Relaxed point defects in YPtAl (Pnma)

Each is one defect in a periodic cell, named by the atoms that it adds and removes. Nearby atoms may have rearranged, and its site needn't be the most stable one. Unless it was free, the lattice is the bulk crystal's, which may come from another functional.

One Y vacancy (Al16Pt16Y15), relaxed in r2SCAN:
47
Lattice="-6.9152 0 7.7008 6.9152 -8.8377 0 13.8303 -17.6753 15.4015" pbc="T T T"
Al 5.977 -9.888 3.261
Al 0.976 -3.362 4.345
Pt 5.374 -7.733 4.759
Pt -1.549 -3.333 4.751
Y 3.263 -5.554 5.252
Y -3.652 -1.074 5.252
Y 6.717 -9.933 6.245
Y -0.195 -5.633 6.425
Pt 8.795 -12.162 6.792
Pt 1.975 -7.733 6.813
Al 4.487 -7.733 7.206
Al -2.476 -3.302 7.184
Al 9.372 -14.357 8.206
Al 2.457 -9.946 8.206
Pt 5.026 -9.947 8.585
Pt -1.986 -5.477 8.589
Y 7.093 -12.109 9.089
Y 10.509 -16.571 10.113
Y 3.663 -12.163 10.16
Pt 8.504 -14.314 10.641
Pt 1.589 -9.99 10.641
Al 5.977 -14.416 10.962
Al 12.847 -18.752 11.091
Al 0.932 -7.733 11.816
Al 7.892 -12.104 12.046
Pt 12.248 -16.571 12.463
Pt 5.366 -12.133 12.452
Y 10.177 -14.365 12.93
Y 3.262 -9.938 12.93
Y 6.717 -14.371 13.946
Y 13.636 -18.671 14.126
Pt 8.754 -16.571 14.443
Pt 15.71 -20.979 14.493
Al 11.308 -16.571 14.918
Al 4.439 -12.163 14.884
Al 16.259 -23.209 15.871
Al 9.344 -18.77 15.871
Pt 11.845 -18.827 16.289
Pt 5.026 -14.356 16.286
Y 14.008 -21.032 16.789
Y 7.114 -16.571 16.793
Y 17.566 -25.408 17.848
Y 10.578 -20.978 17.86
Pt 15.401 -23.217 18.347
Pt 8.486 -18.761 18.347
Al 12.847 -23.227 18.792
Al 7.906 -16.571 19.764

One Pt vacancy (Al16Pt15Y16), relaxed in r2SCAN:
47
Lattice="-6.9152 0 7.7008 6.9152 -8.8377 0 13.8303 -17.6753 15.4015" pbc="T T T"
Al 5.892 -9.937 3.318
Al 1.023 -3.308 4.351
Pt -1.552 -3.326 4.721
Pt 5.38 -7.733 4.756
Y 3.272 -5.516 5.264
Y -3.643 -1.113 5.264
Y 6.703 -9.984 6.271
Y -0.18 -5.519 6.277
Pt 8.818 -12.141 6.824
Pt 1.923 -7.733 6.813
Al 4.506 -7.733 7.193
Al -2.445 -3.31 7.206
Al 9.363 -14.356 8.21
Al 2.447 -9.947 8.21
Pt 5.029 -9.93 8.565
Pt -1.926 -5.528 8.562
Y 7.084 -12.164 9.118
Y 0.186 -7.733 9.061
Y 10.541 -16.571 10.137
Y 3.641 -12.108 10.16
Pt 8.478 -14.374 10.705
Pt 1.563 -9.929 10.705
Al 12.818 -18.749 11.037
Al 5.892 -14.367 11.019
Al 0.943 -7.733 11.974
Al 7.938 -12.157 12.051
Pt 5.363 -12.14 12.422
Pt 12.232 -16.571 12.457
Y 10.21 -14.385 12.999
Y 3.295 -9.918 12.999
Y 13.65 -18.784 13.978
Y 6.703 -14.32 13.971
Pt 15.733 -21 14.525
Al 11.39 -16.571 14.93
Al 4.47 -12.156 14.907
Al 16.283 -23.124 15.957
Al 9.368 -18.855 15.957
Pt 11.904 -18.776 16.262
Pt 5.029 -14.373 16.266
Y 14 -20.978 16.819
Y 7.117 -16.571 16.768
Y 17.471 -25.408 17.871
Y 10.556 -21.033 17.861
Pt 15.386 -23.198 18.378
Pt 8.471 -18.781 18.378
Al 12.818 -23.23 18.738
Al 7.895 -16.571 19.742

One Al vacancy (Al15Pt16Y16), relaxed in r2SCAN:
47
Lattice="-6.9152 0 7.7008 6.9152 -8.8377 0 13.8303 -17.6753 15.4015" pbc="T T T"
Al 5.887 -10.022 3.332
Al 0.964 -3.336 4.376
Pt 5.395 -7.733 4.604
Pt -1.587 -3.352 4.741
Y 3.303 -5.557 5.247
Y -3.613 -1.072 5.247
Y 6.782 -9.811 6.214
Y -0.178 -5.57 6.318
Pt 8.813 -12.166 6.804
Pt 1.906 -7.733 6.868
Al 4.499 -7.733 7.165
Al -2.455 -3.298 7.183
Al 9.368 -14.382 8.191
Al 2.453 -9.922 8.191
Pt 5.032 -9.929 8.54
Pt -1.906 -5.496 8.58
Y 7.076 -12.115 9.069
Y 0.187 -7.733 9.353
Y 10.529 -16.571 10.119
Y 3.631 -12.108 10.153
Pt 8.469 -14.276 10.633
Pt 1.554 -10.028 10.633
Al 5.887 -14.282 11.033
Al 12.812 -18.769 11.054
Al 7.879 -12.13 12.077
Pt 12.259 -16.571 12.411
Pt 5.328 -12.114 12.441
Y 10.173 -14.413 12.974
Y 3.258 -9.89 12.974
Y 6.782 -14.492 13.915
Y 13.652 -18.734 14.019
Pt 15.728 -20.975 14.505
Pt 8.882 -16.571 14.724
Al 11.465 -16.571 14.918
Al 4.46 -12.168 14.884
Al 16.289 -23.15 15.917
Al 9.374 -18.829 15.917
Pt 5.032 -14.374 16.24
Pt 11.924 -18.808 16.281
Y 13.991 -21.026 16.769
Y 7.075 -16.571 16.845
Y 17.479 -25.408 17.821
Y 10.546 -21.034 17.853
Pt 15.389 -23.186 18.377
Pt 8.473 -18.792 18.377
Al 12.812 -23.21 18.755
Al 7.943 -16.571 19.778
